Relaxed structures: P63/mmc Dy(0001) on R-3m RbErS2(10-14)

12 cells of Dy(0001) on 4 of RbErS2(10-14), with [5-1-40] along [3-2-1-1]; the film is strained by +3.8% and +0.8% in the plane and −1.5% along its normal. The learned potential PET-MAD placed the film on the substrate, for up to three pairs of terminations. DFT then relaxed up to 6 Å on each side of the interface, with the rest of the substrate held and the rest of the film rigid, and the same atoms of each slab alone.

The interface (Dy60Er28Rb28S56), relaxed in r2SCAN+rVV10:
172
Lattice="3.9993 8.9001 0 -11.9978 8.9001 0 0 0 46.08" pbc="T T F"
Rb -7.993 6.866 6.918
Rb -3.993 6.866 6.918
Rb 0.006 6.866 6.918
Rb -7.993 15.766 6.918
S -9.996 9.522 6.966
S -5.997 9.522 6.966
S -1.998 9.522 6.966
S 2.002 9.522 6.966
Er 0 2.354 7.41
S -1.999 4.267 7.397
Er -7.999 11.254 7.41
Er -3.999 11.254 7.41
Er 0 11.254 7.41
S -9.997 13.167 7.397
S -5.998 13.167 7.397
S -1.999 13.167 7.397
S 0.001 2.446 10.056
Rb -9.996 8.732 10.15
Rb -5.997 8.732 10.15
Rb -1.997 8.732 10.15
Rb 2.002 8.732 10.15
S -7.998 11.346 10.056
S -3.999 11.346 10.056
S 0.001 11.346 10.056
Er -2 4.362 10.161
Er -9.999 13.262 10.161
Er -6 13.262 10.161
Er -2 13.262 10.161
S -7.999 6.201 10.371
S -3.999 6.201 10.371
S 0 6.201 10.371
S -7.999 15.101 10.371
S -2 4.314 12.948
S -9.998 13.214 12.948
S -5.999 13.214 12.948
S -2 13.214 12.948
Rb 0 1.712 13.177
Er -7.999 6.162 13.177
Er -3.999 6.162 13.177
Er 0 6.162 13.177
Rb -7.999 10.612 13.177
Rb -3.999 10.612 13.177
Rb 0 10.612 13.177
Er -7.999 15.062 13.177
S -9.998 8.009 13.406
S -5.999 8.009 13.406
S -2 8.009 13.406
S 2 8.009 13.406
S -7.999 6.111 15.908
S -3.999 6.111 15.908
S 0 6.111 15.908
S -7.999 15.011 15.908
Rb -2 3.509 16.137
Er -9.998 7.959 16.137
Er -5.999 7.959 16.137
Er -2 7.959 16.137
Er 2 7.959 16.137
Rb -9.998 12.409 16.137
Rb -5.999 12.409 16.137
Rb -2 12.409 16.137
S 0 0.906 16.366
S -7.999 9.807 16.366
S -3.999 9.807 16.366
S 0 9.807 16.366
S -9.998 7.908 18.869
S -5.999 7.908 18.869
S -2 7.908 18.869
S 2 7.908 18.869
Er 0 0.856 19.098
Rb -3.999 5.306 19.098
Rb 0 5.306 19.098
Er -7.999 9.756 19.098
Er -3.999 9.756 19.098
Er 0 9.756 19.098
Rb -7.999 14.206 19.098
Rb -3.999 14.206 19.098
S -2 2.704 19.327
S -9.998 11.604 19.327
S -5.999 11.604 19.327
S -2 11.604 19.327
S -8.008 9.705 21.82
S -3.983 9.688 21.816
S -0.021 0.804 21.853
Er -2.005 2.628 21.941
S 0.027 9.684 21.861
Rb -5.988 7.08 21.972
Rb -2.013 7.099 22.102
Rb 1.997 7.067 22.083
Er -9.985 11.543 22.119
Er -5.985 11.532 22.053
Er -2.003 11.545 22.087
Rb -5.98 16.004 22.09
S -3.998 13.392 22.22
S -3.937 4.449 22.348
S -7.995 13.407 22.274
S -0.053 4.462 22.431
S -5.947 11.434 24.832
Rb -0.022 0.049 24.911
Rb -7.996 8.913 24.853
Rb -3.958 8.904 24.861
Rb 0 8.851 24.936
S -2.038 11.505 24.863
Er -7.89 13.312 24.926
Er -4 13.387 24.881
Er -4.085 4.443 25.019
S -9.956 11.489 24.952
Er -0.03 4.309 25.118
S -5.98 6.338 25.085
S -6.032 15.205 25.468
S -2.074 2.604 25.762
S 2.041 5.988 25.867
S -1.929 6.185 25.919
Dy -5.987 10.806 27.64
Dy -6.183 6.399 27.772
Dy -2.44 11.781 27.756
Dy -9.234 12.502 27.84
Dy -8.475 16.084 27.943
Dy -0.258 2.112 28.045
Dy -2.766 7.97 28.036
Dy -5.506 14.066 28.028
Dy -2.811 4.411 28.062
Dy 0.153 6.103 28.06
Dy 0.592 9.879 28.126
Dy -9.089 8.805 28.236
Dy -5.045 8.456 30.525
Dy 1.006 3.986 30.729
Dy -5.264 4.678 30.676
Dy 1.427 7.716 30.706
Dy -11.272 9.11 30.713
Dy -1.62 9.882 30.702
Dy -7.973 10.707 30.661
Dy -4.588 12.087 30.685
Dy -7.675 14.291 30.687
Dy -2.271 2.505 30.799
Dy -1.981 6.258 30.779
Dy -8.271 6.892 30.751
Dy -0.188 2.193 33.472
Dy -3.188 4.418 33.472
Dy 0.145 5.902 33.472
Dy -6.187 6.643 33.472
Dy -2.854 8.127 33.472
Dy -9.187 8.868 33.472
Dy 0.478 9.61 33.472
Dy -5.854 10.351 33.472
Dy -2.521 11.835 33.472
Dy -8.853 12.576 33.472
Dy -5.521 14.06 33.472
Dy -8.52 16.285 33.472
Dy -2.31 2.465 36.29
Dy 1.022 3.948 36.29
Dy -5.31 4.69 36.29
Dy -1.977 6.173 36.29
Dy -8.309 6.915 36.29
Dy 1.356 7.656 36.29
Dy -4.976 8.398 36.29
Dy -11.309 9.14 36.29
Dy -1.644 9.881 36.29
Dy -7.976 10.623 36.29
Dy -4.643 12.106 36.29
Dy -7.643 14.331 36.29
Dy -0.189 2.179 38.99
Dy -3.188 4.404 38.99
Dy 0.145 5.887 38.99
Dy -6.188 6.629 38.99
Dy -2.855 8.112 38.99
Dy -9.187 8.854 38.99
Dy 0.478 9.595 38.99
Dy -5.854 10.337 38.99
Dy -2.522 11.82 38.99
Dy -8.854 12.562 38.99
Dy -5.521 14.045 38.99
Dy -8.52 16.27 38.99

The strained slab of P63/mmc Dy(0001) alone (Dy60), relaxed in r2SCAN+rVV10:
60
Lattice="3.9993 8.9001 0 -11.9978 8.9001 0 0 0 25.6" pbc="T T F"
Dy -0.161 2.155 7.344
Dy -3.159 4.379 7.346
Dy 0.173 5.864 7.345
Dy -6.158 6.605 7.345
Dy -2.825 8.088 7.346
Dy -9.158 8.83 7.345
Dy 0.509 9.572 7.344
Dy -5.825 10.314 7.345
Dy -2.493 11.797 7.345
Dy -8.824 12.537 7.346
Dy -5.491 14.02 7.344
Dy -8.492 16.247 7.345
Dy -2.285 2.448 10.024
Dy 1.047 3.932 10.023
Dy -5.285 4.673 10.024
Dy -1.952 6.156 10.024
Dy -8.285 6.898 10.023
Dy 1.381 7.64 10.024
Dy -4.951 8.381 10.024
Dy -11.285 9.124 10.023
Dy -1.619 9.865 10.023
Dy -7.951 10.606 10.024
Dy -4.619 12.09 10.024
Dy -7.618 14.315 10.023
Dy -0.161 2.169 12.808
Dy -3.161 4.394 12.808
Dy 0.172 5.877 12.808
Dy -6.16 6.619 12.808
Dy -2.828 8.102 12.808
Dy -9.16 8.844 12.808
Dy 0.505 9.586 12.808
Dy -5.827 10.327 12.808
Dy -2.494 11.811 12.808
Dy -8.827 12.552 12.808
Dy -5.494 14.036 12.808
Dy -8.493 16.261 12.808
Dy -2.283 2.441 15.626
Dy 1.049 3.924 15.626
Dy -5.283 4.665 15.626
Dy -1.95 6.149 15.626
Dy -8.282 6.89 15.626
Dy 1.383 7.632 15.626
Dy -4.95 8.374 15.626
Dy -11.282 9.116 15.626
Dy -1.617 9.857 15.626
Dy -7.949 10.599 15.626
Dy -4.616 12.082 15.626
Dy -7.616 14.307 15.626
Dy -0.162 2.155 18.325
Dy -3.161 4.38 18.325
Dy 0.172 5.863 18.325
Dy -6.161 6.605 18.325
Dy -2.828 8.088 18.325
Dy -9.16 8.83 18.325
Dy 0.505 9.571 18.325
Dy -5.827 10.313 18.325
Dy -2.495 11.796 18.325
Dy -8.827 12.538 18.325
Dy -5.494 14.021 18.325
Dy -8.494 16.246 18.325
